Relaxed structures from a DFT study of HF adsorbed on bare GaSb(110)

They can include metastable forms and reference structures, such as a clean host or a free molecule. Learned potentials proposed many of the starting structures, and made any amorphous part.

A slab (FGa30HSb30), relaxed in r2SCAN+rVV10 with the first 24 atoms held:
62
Lattice="12.9496 0 0 0 12.209 0 0 0 26" pbc="T T F"
Sb 2.157 4.775 5.002
Sb 6.475 4.777 5
Sb 10.793 4.775 5.002
Sb 2.159 10.876 5
Sb 6.475 10.875 5.001
Sb 10.791 10.876 5
Ga 0 3.484 5.759
Ga 4.317 3.487 5.758
Ga 8.633 3.487 5.758
Ga 0 9.585 5.756
Ga 4.316 9.586 5.758
Ga 8.633 9.586 5.758
Sb 0 1.48 7.437
Sb 4.318 1.482 7.436
Sb 8.632 1.482 7.436
Ga 2.156 6.043 7.356
Ga 6.475 6.041 7.355
Ga 10.794 6.043 7.356
Sb 0 7.59 7.443
Sb 4.316 7.584 7.438
Sb 8.634 7.584 7.438
Ga 2.16 12.147 7.351
Ga 6.475 12.145 7.352
Ga 10.789 12.147 7.351
Ga 4.311 3.039 9.588
Ga 12.948 3.039 9.586
Ga 8.627 3.053 9.569
Sb 2.152 4.589 9.596
Sb 6.467 4.586 9.595
Sb 10.793 4.587 9.592
Ga 0.009 9.141 9.592
Ga 4.322 9.126 9.597
Ga 8.627 9.127 9.594
Sb 2.167 10.68 9.588
Sb 6.474 10.677 9.585
Sb 10.791 10.667 9.569
Sb 4.318 1.485 11.737
Sb 8.627 1.49 11.688
Sb 12.947 1.485 11.736
Sb 8.626 7.565 11.744
Ga 10.795 6.032 11.844
Ga 2.15 6.057 11.835
Sb 4.327 7.572 11.753
Sb 12.934 7.606 11.757
Ga 2.157 12.155 11.812
Ga 6.477 12.15 11.809
Ga 10.777 12.163 11.762
Ga 6.479 6 11.869
Ga 0.015 3.487 13.423
Ga 4.34 3.475 13.436
Ga 0.006 9.621 13.434
Ga 4.301 9.588 13.416
Ga 8.58 9.578 13.403
Ga 8.684 3.346 13.531
Sb 10.741 10.888 14.116
Sb 6.517 4.711 14.212
Sb 2.176 4.769 14.176
Sb 10.808 4.764 14.183
Sb 2.159 10.907 14.183
Sb 6.452 10.894 14.174
H 9.609 0.891 15
F 9.079 1.644 15.232
